Relaxed crystal structures

Rb2IrN2 (P-3m1), relaxed in r2SCAN:
{"group": "P-3m1", "cell": {"a": 5.466, "c": 4.91}, "sites": [["Rb", "2d", "1/3", "2/3", 0.2993], ["Ir", "1a", 0, 0, 0], ["N", "2c", 0, 0, 0.3759]]}

Cs2N2F (C2/m), relaxed in r2SCAN:
{"group": "C2/m", "cell": {"a": 7.904, "b": 4.283, "c": 8.391, "beta": 112.37}, "sites": [["Cs", "4i", 0.2511, 0, 0.7876], ["N", "4i", 0.4534, 0, 0.5394], ["F", "2a", 0, 0, 0]]}

MgZn2N2 (Ibca), relaxed in r2SCAN:
{"group": "Ibca", "cell": {"a": 9.761, "b": 9.805, "c": 9.796}, "sites": [["Mg", "16f", 0.3884, 0.1471, 0.3801], ["Zn", "16f", 0.3829, 0.3926, 0.1553], ["Zn", "16f", 0.1534, 0.3749, 0.397], ["N", "8b", 0.25, 0.25, 0.25], ["N", "8c", 0.9725, 0, 0.25], ["N", "8d", 0.25, 0.9755, 0], ["N", "8e", 0, 0.25, 0.9747]]}

Sc2ZrN2 (Immm), relaxed in r2SCAN:
{"group": "Immm", "cell": {"a": 3.225, "b": 4.487, "c": 9.831}, "sites": [["Sc", "4i", 0, 0, 0.3174], ["Zr", "2a", 0, 0, 0], ["N", "4j", 0.5, 0, 0.1651]]}
